Relaxed surfaces of GaMg11Se8S4 (P1)

Miller indices refer to the conventional cell with roughly a = 8.2 Å, b = 12.4 Å, c = 11.6 Å, alpha = 90.0°, beta = 91.0°, gamma = 89.9°. A slab's termination, or an adsorbate's site, needn't be the most stable one. Unless it was free, the lattice is the bulk crystal's, which may come from another functional.

A (010) slab (2 Ga, 22 Mg, 8 S and 16 Se atoms), relaxed in r2SCAN with the first 16 atoms held:
48
Lattice="8.2971 0 0 -0.0828 11.6949 0 0 0 25.2953" pbc="T T F"
Mg 2.022 2.915 11.341
Mg 1.92 8.732 11.349
Mg 6.09 8.707 11.291
S 8.151 10.186 11.314
Mg 6.042 2.963 11.423
Se 8.188 4.362 11.36
Se 4.007 10.222 11.371
S 4.019 4.354 11.542
Se 1.994 1.443 13.44
Se 6.102 7.273 13.411
Mg 8.118 11.683 13.367
Se 6.121 1.458 13.492
Mg 8.178 5.759 13.535
Se 1.945 7.282 13.453
Mg 3.984 11.626 13.537
Mg 4.024 5.752 13.556
Se 3.992 10.369 7.04
Se 8.18 4.433 7.055
Se 4.009 4.343 7.302
Se 8.116 10.396 7.32
Mg 6.148 3.15 7.607
Mg 1.959 9.088 7.627
Mg 1.885 3.131 7.718
Mg 5.991 9.064 7.737
Mg 8.093 5.814 9.234
Se 1.954 7.222 9.272
S 6.064 7.246 9.297
Mg 3.901 11.651 9.261
S 1.897 1.328 9.371
Se 6.186 1.331 9.373
Ga 8.165 11.611 9.443
Mg 4.078 5.727 9.475
Se 8.153 10.124 15.384
S 8.188 4.353 15.542
S 4 10.184 15.491
Se 4.045 4.36 15.63
Mg 5.987 8.709 15.624
Mg 1.936 2.945 15.675
Mg 6.154 2.942 15.725
Mg 2.027 8.706 15.665
Mg 8.17 0.237 17.16
Mg 4.1 0.278 17.151
Mg 8.2 6.202 17.198
S 6.148 1.383 17.562
S 1.972 7.284 17.56
Se 1.971 1.437 17.722
Se 6.053 7.352 17.715
Ga 3.923 5.803 18.045

A (010) slab (2 Ga, 22 Mg, 8 S and 16 Se atoms), relaxed in r2SCAN with the first 16 atoms held:
48
Lattice="8.2971 0 0 -0.0828 11.6949 0 0 0 24.9637" pbc="T T F"
Mg 3.993 0.041 11.391
Mg 8.093 5.858 11.37
S 6.051 7.249 11.411
Se 1.963 7.252 11.356
S 1.8 1.262 11.508
Se 6.301 1.297 11.483
Mg 4.07 5.736 11.57
Ga 8.163 11.575 11.552
Mg 2.022 2.915 13.434
Mg 1.92 8.732 13.442
Mg 6.09 8.707 13.384
S 8.151 10.186 13.407
Mg 6.042 2.963 13.516
Se 8.188 4.362 13.454
Se 4.007 10.222 13.464
S 4.019 4.354 13.635
Ga 3.899 5.681 6.846
Se 1.919 1.439 7.158
S 1.976 7.328 7.241
Se 6.029 7.387 7.186
S 6.143 1.39 7.254
Mg 4.081 0.303 7.572
Mg 8.201 6.258 7.553
Mg 8.132 0.221 7.697
Mg 6.132 2.827 9.185
Mg 2.011 8.64 9.188
Mg 1.909 2.777 9.323
Se 8.176 4.344 9.302
Mg 5.981 8.595 9.337
Se 3.996 10.229 9.371
Se 8.138 10.161 9.583
Se 4.021 4.084 9.672
Se 1.991 1.413 15.53
Se 6.102 7.272 15.527
Mg 8.125 11.618 15.523
Se 6.127 1.418 15.575
Mg 8.173 5.751 15.646
Se 1.936 7.276 15.565
Mg 4.019 5.766 15.665
Mg 3.981 11.601 15.668
Mg 1.923 3.251 17.268
Mg 6.15 3.256 17.307
Mg 1.962 9.118 17.28
Mg 6.02 9.113 17.251
S 8.188 4.4 17.652
S 3.994 10.251 17.675
Se 8.135 10.331 17.724
Se 4.031 4.451 17.853

A (01-1) slab (4 Ga, 44 Mg, 16 S and 32 Se atoms), relaxed in r2SCAN with the first 48 atoms held:
96
Lattice="8.2971 0 0 0.0153 16.9567 0 0 0 31.0586" pbc="T T F"
Mg 1.883 3.193 11.44
Mg 6.096 3.153 11.373
Se 6.053 5.719 11.76
Se 1.927 5.767 11.784
Ga 3.804 16.341 11.751
Mg 8.186 16.77 12.254
Se 3.987 2.101 12.391
S 8.133 2.274 12.468
Mg 6.023 13.263 12.705
Mg 1.939 13.361 12.844
Se 6.073 15.73 13.24
Ga 8.179 9.746 13.353
S 1.751 15.694 13.386
Mg 3.926 9.755 13.58
Se 8.126 12.137 13.815
Se 3.992 12.273 13.936
Mg 5.974 6.208 14.272
Mg 1.955 6.301 14.292
S 1.733 8.837 14.395
Se 6.234 8.831 14.437
Mg 3.956 2.747 14.86
Mg 8.111 2.757 14.88
S 3.951 5.174 15.209
Se 8.12 5.301 15.338
Mg 1.916 16.184 15.727
Mg 5.96 16.226 15.721
Se 1.878 1.779 16.05
Se 6.035 1.817 16.072
Mg 8.039 12.767 16.412
Mg 4.021 12.819 16.458
S 3.952 15.251 16.771
Se 8.071 15.282 16.838
Mg 1.788 9.317 16.89
Mg 6.152 9.434 17.007
Se 3.999 8.22 17.136
Se 1.866 11.803 17.438
S 6.043 11.824 17.464
Mg 4.003 5.743 17.627
Mg 8.026 5.807 17.853
Se 8.119 8.346 18.226
Mg 1.853 2.332 18.545
Mg 6.022 2.391 18.566
S 5.983 4.829 18.843
Se 1.895 4.867 18.883
Mg 3.931 15.716 19.173
Mg 8.065 15.801 19.33
Se 3.939 1.301 19.621
S 8.084 1.367 19.633
Se 1.628 9.792 7.375
Mg 7.505 9.169 7.55
Se 5.522 10.686 7.618
Mg 2.079 7.369 7.744
Se 4.319 15.498 7.705
Se 8.004 6.492 8.142
S 4.067 6.202 8.236
Mg 8.108 3.936 8.438
Mg 4.021 3.862 8.471
Mg 4.517 13.071 8.622
Mg 5.93 0.081 8.885
Se 1.93 2.528 8.863
S 6.081 2.62 8.906
Mg 2.624 16.796 9.16
Se 0.028 16.274 9.641
Mg 8.303 13.77 9.707
Mg 1.874 10.288 9.867
Mg 5.969 10.413 10.091
Se 2.246 12.815 10.234
S 6.225 12.844 10.39
Mg 4.021 6.74 10.612
Mg 8.117 6.859 10.747
S 8.097 9.359 11.002
Se 3.91 9.254 11.073
Mg 1.845 12.016 19.925
Mg 6.04 12.01 19.863
Se 1.857 14.598 20.499
Se 6.003 14.58 20.489
Ga 3.925 8.612 20.809
Mg 8.154 8.831 20.796
S 8.081 11.336 20.986
Se 3.953 11.25 21.102
Mg 5.936 5.292 21.322
Mg 1.951 5.42 21.447
S 1.933 7.916 21.623
Se 5.998 7.88 21.743
Ga 8.125 2.026 22.023
Mg 8.077 13.531 21.997
Mg 3.933 13.656 22.052
Mg 3.876 2.096 22.159
Se 8.094 4.374 22.316
Se 3.95 4.532 22.592
S 1.728 1.134 22.89
Se 6.139 1.226 23.102
Mg 6.052 15.811 23.74
Mg 1.807 15.871 23.667
S 3.912 14.782 24.077
Se 8.104 14.438 24.254

A (01-1) slab (4 Ga, 44 Mg, 16 S and 32 Se atoms), relaxed in r2SCAN with the first 48 atoms held:
96
Lattice="8.2971 0 0 0.0153 16.9567 0 0 0 31.0586" pbc="T T F"
Mg 1.883 3.193 11.44
Mg 6.096 3.153 11.373
Se 6.053 5.719 11.76
Se 1.927 5.767 11.784
Ga 3.804 16.341 11.751
Mg 8.186 16.77 12.254
Se 3.987 2.101 12.391
S 8.133 2.274 12.468
Mg 6.023 13.263 12.705
Mg 1.939 13.361 12.844
Se 6.073 15.73 13.24
Ga 8.179 9.746 13.353
S 1.751 15.694 13.386
Mg 3.926 9.755 13.58
Se 8.126 12.137 13.815
Se 3.992 12.273 13.936
Mg 5.974 6.208 14.272
Mg 1.955 6.301 14.292
S 1.733 8.837 14.395
Se 6.234 8.831 14.437
Mg 3.956 2.747 14.86
Mg 8.111 2.757 14.88
S 3.951 5.174 15.209
Se 8.12 5.301 15.338
Mg 1.916 16.184 15.727
Mg 5.96 16.226 15.721
Se 1.878 1.779 16.05
Se 6.035 1.817 16.072
Mg 8.039 12.767 16.412
Mg 4.021 12.819 16.458
S 3.952 15.251 16.771
Se 8.071 15.282 16.838
Mg 1.788 9.317 16.89
Mg 6.152 9.434 17.007
Se 3.999 8.22 17.136
Se 1.866 11.803 17.438
S 6.043 11.824 17.464
Mg 4.003 5.743 17.627
Mg 8.026 5.807 17.853
Se 8.119 8.346 18.226
Mg 1.853 2.332 18.545
Mg 6.022 2.391 18.566
S 5.983 4.829 18.843
Se 1.895 4.867 18.883
Mg 3.931 15.716 19.173
Mg 8.065 15.801 19.33
Se 3.939 1.301 19.621
S 8.084 1.367 19.633
Se 1.613 9.791 7.38
Mg 7.493 9.16 7.557
Se 5.511 10.671 7.632
Se 4.311 15.474 7.686
Mg 2.069 7.368 7.751
S 4.059 6.204 8.235
Se 7.993 6.498 8.153
Mg 8.101 3.928 8.415
Mg 4.024 3.861 8.477
Mg 4.515 13.079 8.634
Se 1.926 2.534 8.866
S 6.082 2.625 8.912
Mg 5.86 0.06 8.98
Mg 2.627 16.784 9.151
Se 0.025 16.287 9.648
Mg 0.016 13.79 9.706
Mg 1.869 10.286 9.87
Mg 5.967 10.417 10.104
Se 2.247 12.809 10.239
S 6.239 12.845 10.388
Mg 4.021 6.738 10.609
Mg 8.116 6.856 10.752
S 8.094 9.355 11.016
Se 3.906 9.252 11.078
Mg 1.847 12.015 19.926
Mg 6.04 12.008 19.865
Se 1.856 14.602 20.5
Se 6.005 14.582 20.49
Ga 3.924 8.618 20.79
Mg 8.153 8.826 20.798
S 8.082 11.333 20.987
Se 3.954 11.257 21.114
Mg 5.934 5.294 21.321
Mg 1.954 5.42 21.445
S 1.942 7.916 21.626
Se 5.986 7.883 21.746
Ga 8.123 2.03 22.021
Mg 8.077 13.528 21.998
Mg 3.932 13.661 22.054
Mg 3.874 2.097 22.157
Se 8.094 4.378 22.318
Se 3.951 4.532 22.593
S 1.725 1.14 22.893
Se 6.138 1.23 23.1
Mg 6.053 15.814 23.734
Mg 1.806 15.875 23.662
S 3.912 14.787 24.079
Se 8.105 14.442 24.253
